Relaxed structures from a DFT study of Si(CH3)(N(CH3)2) adsorbed on Mo(110)

They can include metastable forms and reference structures, such as a clean host or a free molecule. Learned potentials proposed many of the starting structures, and made any amorphous part.

A slab (C3H9Mo64NSi), relaxed in rev-vdW-DF2 with the first 32 atoms held:
78
Lattice="10.9074 0 0 -3.6358 10.2836 0 0 0 25" pbc="T T F"
Mo 0 0 6
Mo 2.727 0 6
Mo 5.454 0 6
Mo 8.181 0 6
Mo -0.909 2.571 6
Mo 1.818 2.571 6
Mo 4.545 2.571 6
Mo 7.272 2.571 6
Mo -1.818 5.142 6
Mo 0.909 5.142 6
Mo 3.636 5.142 6
Mo 6.363 5.142 6
Mo -2.727 7.713 6
Mo 0 7.713 6
Mo 2.727 7.713 6
Mo 5.454 7.713 6
Mo 0.909 1.285 8.226
Mo 3.636 1.285 8.226
Mo 6.363 1.285 8.226
Mo 9.089 1.285 8.226
Mo 0 3.856 8.226
Mo 2.727 3.856 8.226
Mo 5.454 3.856 8.226
Mo 8.181 3.856 8.226
Mo -0.909 6.427 8.226
Mo 1.818 6.427 8.226
Mo 4.545 6.427 8.226
Mo 7.272 6.427 8.226
Mo -1.818 8.998 8.226
Mo 0.909 8.998 8.226
Mo 3.636 8.998 8.226
Mo 6.363 8.998 8.226
Mo 6.385 5.162 10.425
Mo -0.92 10.256 10.425
Mo 5.449 0.004 10.466
Mo 8.173 0.006 10.47
Mo 10.904 0.001 10.467
Mo 1.821 2.564 10.469
Mo 4.531 2.581 10.466
Mo 7.266 2.574 10.466
Mo 9.996 2.573 10.458
Mo -1.813 5.142 10.457
Mo 0.925 5.13 10.475
Mo 3.644 5.142 10.469
Mo -2.724 7.711 10.459
Mo 0.002 7.708 10.457
Mo 2.724 7.715 10.458
Mo 5.452 7.716 10.467
Mo 3.619 1.239 12.601
Mo 0.896 1.288 12.597
Mo 6.359 1.289 12.641
Mo 9.079 1.287 12.601
Mo 8.188 3.843 12.613
Mo -0.022 3.853 12.593
Mo 5.492 3.888 12.6
Mo -0.919 6.435 12.6
Mo 4.54 6.439 12.597
Mo 7.267 6.411 12.588
Mo 1.813 6.45 12.593
Mo -1.804 9.008 12.588
Mo 0.925 8.996 12.613
Mo 3.631 9.009 12.601
Mo 6.375 8.99 12.604
Mo 2.69 3.884 12.749
Si 4.337 2.717 14.545
N 2.838 3.779 15.003
H 1.59 2.085 15.29
H 4.022 5.52 15.273
H 0.813 3.659 15.65
H 2.281 5.73 15.642
C 1.755 3.084 15.723
C 3.137 5.035 15.715
H 5.932 1.583 16.072
C 5.054 2.225 16.229
H 4.314 1.666 16.822
H 2.011 2.971 16.793
H 5.369 3.115 16.796
H 3.339 4.837 16.785

A slab (C3H9Mo64NSi), relaxed in rev-vdW-DF2 with the first 32 atoms held:
78
Lattice="10.9074 0 0 -3.6358 10.2836 0 0 0 25" pbc="T T F"
Mo 0 0 6
Mo 2.727 0 6
Mo 5.454 0 6
Mo 8.181 0 6
Mo -0.909 2.571 6
Mo 1.818 2.571 6
Mo 4.545 2.571 6
Mo 7.272 2.571 6
Mo -1.818 5.142 6
Mo 0.909 5.142 6
Mo 3.636 5.142 6
Mo 6.363 5.142 6
Mo -2.727 7.713 6
Mo 0 7.713 6
Mo 2.727 7.713 6
Mo 5.454 7.713 6
Mo 0.909 1.285 8.226
Mo 3.636 1.285 8.226
Mo 6.363 1.285 8.226
Mo 9.089 1.285 8.226
Mo 0 3.856 8.226
Mo 2.727 3.856 8.226
Mo 5.454 3.856 8.226
Mo 8.181 3.856 8.226
Mo -0.909 6.427 8.226
Mo 1.818 6.427 8.226
Mo 4.545 6.427 8.226
Mo 7.272 6.427 8.226
Mo -1.818 8.998 8.226
Mo 0.909 8.998 8.226
Mo 3.636 8.998 8.226
Mo 6.363 8.998 8.226
Mo 0.929 5.163 10.429
Mo 2.722 0.001 10.459
Mo 10.892 0.013 10.475
Mo 1.813 2.574 10.472
Mo 4.543 2.57 10.456
Mo 7.277 2.56 10.463
Mo 9.986 2.57 10.461
Mo 3.639 5.139 10.463
Mo 6.367 5.139 10.457
Mo -1.801 5.152 10.461
Mo -2.724 7.71 10.454
Mo -0.001 7.715 10.462
Mo 2.732 7.721 10.466
Mo 5.458 7.713 10.467
Mo 1.813 10.281 10.463
Mo 4.537 10.28 10.454
Mo 0.936 1.282 12.608
Mo 3.638 1.287 12.6
Mo 6.352 1.281 12.588
Mo 0.048 3.863 12.629
Mo 2.744 3.85 12.616
Mo 5.448 3.857 12.609
Mo 8.137 3.858 12.618
Mo -0.926 6.426 12.609
Mo 1.811 6.42 12.589
Mo 4.544 6.424 12.603
Mo 7.272 6.417 12.604
Mo -1.814 8.985 12.593
Mo 0.907 8.995 12.603
Mo 3.631 8.984 12.602
Mo 6.358 8.976 12.58
Mo 9.08 1.277 12.736
Si 9.64 3.181 14.636
H 0.677 1.04 15.041
N 9.47 1.357 14.986
H 7.402 1.511 15.459
H 6.956 9.901 15.495
C -0.245 0.717 15.565
H 4.48 10.177 15.719
C 8.298 0.978 15.807
H -1.418 5.089 16.202
C 9.308 4.011 16.309
H -0.127 1.002 16.628
H 8.267 3.864 16.635
H 8.474 1.226 16.87
H -0.927 3.616 17.088

A slab (C3H9Mo64NSi), relaxed in rev-vdW-DF2 with the first 32 atoms held:
78
Lattice="10.9074 0 0 -3.6358 10.2836 0 0 0 25" pbc="T T F"
Mo 0 0 6
Mo 2.727 0 6
Mo 5.454 0 6
Mo 8.181 0 6
Mo -0.909 2.571 6
Mo 1.818 2.571 6
Mo 4.545 2.571 6
Mo 7.272 2.571 6
Mo -1.818 5.142 6
Mo 0.909 5.142 6
Mo 3.636 5.142 6
Mo 6.363 5.142 6
Mo -2.727 7.713 6
Mo 0 7.713 6
Mo 2.727 7.713 6
Mo 5.454 7.713 6
Mo 0.909 1.285 8.226
Mo 3.636 1.285 8.226
Mo 6.363 1.285 8.226
Mo 9.089 1.285 8.226
Mo 0 3.856 8.226
Mo 2.727 3.856 8.226
Mo 5.454 3.856 8.226
Mo 8.181 3.856 8.226
Mo -0.909 6.427 8.226
Mo 1.818 6.427 8.226
Mo 4.545 6.427 8.226
Mo 7.272 6.427 8.226
Mo -1.818 8.998 8.226
Mo 0.909 8.998 8.226
Mo 3.636 8.998 8.226
Mo 6.363 8.998 8.226
Mo 0.02 0.021 10.429
Mo 8.197 0.01 10.461
Mo -0.91 2.573 10.462
Mo 1.823 2.579 10.466
Mo 4.549 2.571 10.467
Mo 7.274 2.568 10.454
Mo 0.904 5.139 10.463
Mo 3.629 5.138 10.454
Mo 9.084 5.143 10.459
Mo 6.347 5.155 10.475
Mo -0.001 7.712 10.456
Mo 2.732 7.702 10.463
Mo 5.442 7.712 10.46
Mo 8.176 7.716 10.472
Mo -0.906 10.28 10.463
Mo 1.822 10.281 10.457
Mo 0.902 1.278 12.589
Mo 3.635 1.282 12.603
Mo 6.364 1.275 12.604
Mo 9.072 1.284 12.609
Mo 2.722 3.841 12.601
Mo 5.45 3.833 12.58
Mo 8.184 3.844 12.593
Mo -0.002 3.853 12.603
Mo -0.907 6.429 12.6
Mo 1.807 6.423 12.588
Mo 7.298 6.424 12.608
Mo -1.801 8.992 12.616
Mo 0.904 8.998 12.609
Mo 3.593 9 12.62
Mo 6.41 9.004 12.629
Mo 4.535 6.418 12.736
Si 5.097 8.319 14.636
H 7.034 6.17 15.044
N 4.92 6.496 14.986
H 6.035 4.752 15.495
H 2.852 6.658 15.455
C 6.109 5.852 15.567
H 3.559 5.038 15.717
C 3.745 6.122 15.806
H 4.968 10.226 16.206
C 4.776 9.149 16.311
H 6.226 6.134 16.631
H 3.735 9.012 16.64
H 3.921 6.369 16.869
H 5.447 8.747 17.088

A slab (C3H9Mo64NSi), relaxed in rev-vdW-DF2 with the first 32 atoms held:
78
Lattice="10.9074 0 0 -3.6358 10.2836 0 0 0 25" pbc="T T F"
Mo 0 0 6
Mo 2.727 0 6
Mo 5.454 0 6
Mo 8.181 0 6
Mo -0.909 2.571 6
Mo 1.818 2.571 6
Mo 4.545 2.571 6
Mo 7.272 2.571 6
Mo -1.818 5.142 6
Mo 0.909 5.142 6
Mo 3.636 5.142 6
Mo 6.363 5.142 6
Mo -2.727 7.713 6
Mo 0 7.713 6
Mo 2.727 7.713 6
Mo 5.454 7.713 6
Mo 0.909 1.285 8.226
Mo 3.636 1.285 8.226
Mo 6.363 1.285 8.226
Mo 9.089 1.285 8.226
Mo 0 3.856 8.226
Mo 2.727 3.856 8.226
Mo 5.454 3.856 8.226
Mo 8.181 3.856 8.226
Mo -0.909 6.427 8.226
Mo 1.818 6.427 8.226
Mo 4.545 6.427 8.226
Mo 7.272 6.427 8.226
Mo -1.818 8.998 8.226
Mo 0.909 8.998 8.226
Mo 3.636 8.998 8.226
Mo 6.363 8.998 8.226
Mo 0.917 5.168 10.429
Mo 2.715 0.007 10.465
Mo 5.451 0 10.457
Mo 10.897 0.002 10.467
Mo -0.899 2.555 10.475
Mo 1.808 2.579 10.481
Mo 4.545 2.571 10.453
Mo 7.279 2.569 10.463
Mo -1.813 5.138 10.466
Mo 3.635 5.138 10.466
Mo 6.364 5.139 10.46
Mo -2.724 7.71 10.454
Mo -0.001 7.714 10.455
Mo 2.732 7.721 10.469
Mo 5.455 7.708 10.466
Mo 4.538 10.278 10.462
Mo 3.669 1.28 12.594
Mo 6.325 1.29 12.583
Mo -0.016 3.902 12.642
Mo 2.736 3.86 12.588
Mo 5.464 3.861 12.603
Mo 8.162 3.882 12.601
Mo -0.916 6.441 12.61
Mo 1.812 6.425 12.592
Mo 4.544 6.426 12.607
Mo 7.268 6.426 12.606
Mo -1.805 8.965 12.597
Mo 0.917 8.995 12.601
Mo 3.63 8.99 12.598
Mo 6.367 8.965 12.586
Mo 0.977 1.226 12.704
Mo 9.053 1.252 12.665
Si -0.426 2.434 14.561
H 8.256 1.064 14.702
N 1.005 1.366 15.043
H 2.274 3.06 15.225
H 7.185 9.851 15.336
H 3.091 1.477 15.449
C 8.938 1.672 15.386
C 2.164 2.048 15.646
H -1.969 9.724 15.625
C 0.784 0.094 15.75
H 8.289 2.471 15.77
H 9.196 0.973 16.197
H 2.033 2.138 16.741
H 0.631 0.268 16.832

A slab (C3H9Mo64NSi), relaxed in rev-vdW-DF2 with the first 32 atoms held:
78
Lattice="10.9074 0 0 -3.6358 10.2836 0 0 0 25" pbc="T T F"
Mo 0 0 6
Mo 2.727 0 6
Mo 5.454 0 6
Mo 8.181 0 6
Mo -0.909 2.571 6
Mo 1.818 2.571 6
Mo 4.545 2.571 6
Mo 7.272 2.571 6
Mo -1.818 5.142 6
Mo 0.909 5.142 6
Mo 3.636 5.142 6
Mo 6.363 5.142 6
Mo -2.727 7.713 6
Mo 0 7.713 6
Mo 2.727 7.713 6
Mo 5.454 7.713 6
Mo 0.909 1.285 8.226
Mo 3.636 1.285 8.226
Mo 6.363 1.285 8.226
Mo 9.089 1.285 8.226
Mo 0 3.856 8.226
Mo 2.727 3.856 8.226
Mo 5.454 3.856 8.226
Mo 8.181 3.856 8.226
Mo -0.909 6.427 8.226
Mo 1.818 6.427 8.226
Mo 4.545 6.427 8.226
Mo 7.272 6.427 8.226
Mo -1.818 8.998 8.226
Mo 0.909 8.998 8.226
Mo 3.636 8.998 8.226
Mo 6.363 8.998 8.226
Mo 0.92 5.17 10.425
Mo 4.522 10.264 10.425
Mo 2.71 0.012 10.475
Mo 5.449 0 10.457
Mo 10.899 0.001 10.469
Mo -0.895 2.561 10.466
Mo 1.815 2.578 10.469
Mo 4.547 2.569 10.458
Mo 7.277 2.568 10.466
Mo -1.813 5.138 10.466
Mo 3.639 5.141 10.467
Mo 6.37 5.136 10.47
Mo -2.724 7.711 10.458
Mo -0.002 7.718 10.457
Mo 2.724 7.714 10.459
Mo 5.455 7.71 10.467
Mo 3.658 1.288 12.593
Mo 6.356 1.299 12.613
Mo 9.051 1.254 12.601
Mo 0.016 3.903 12.602
Mo 2.739 3.855 12.598
Mo 5.465 3.855 12.601
Mo 8.185 3.854 12.642
Mo -0.924 6.429 12.613
Mo 1.804 6.417 12.588
Mo 4.533 6.436 12.604
Mo 7.276 6.417 12.601
Mo -1.813 8.976 12.593
Mo 0.919 8.991 12.6
Mo 3.641 9.015 12.588
Mo 6.369 8.986 12.598
Mo 0.945 1.259 12.749
Si -0.7 2.425 14.546
N 0.799 1.364 15.003
H 2.046 3.059 15.282
H 6.886 9.908 15.283
H 2.824 1.486 15.645
H -2.279 9.696 15.645
C 0.501 0.11 15.719
C 1.883 2.062 15.719
H 8.615 3.56 16.075
C 9.492 2.916 16.231
H 0.306 0.311 16.789
H 9.174 2.026 16.797
H 1.628 2.179 16.789
H -0.675 3.473 16.826
